Relaxed structures from a DFT study of gaseous BMeF2; name: difluoro(methyl)borane

They can include metastable forms and fragments. An ion may have rearranged or come apart. Learned potentials proposed many of the starting structures.

The neutral form of BMeF2 (1 B, 1 C, 2 F and 3 H atoms, singlet), relaxed in ωB97X-D3(BJ):
7
pbc="F F F"
B -0.218 0.23 0.796
C 0.195 -0.166 -0.657
H -0.486 -0.945 -1.017
H 1.201 -0.592 -0.681
H 0.135 0.674 -1.35
F 0.116 -0.515 1.846
F -0.942 1.313 1.064
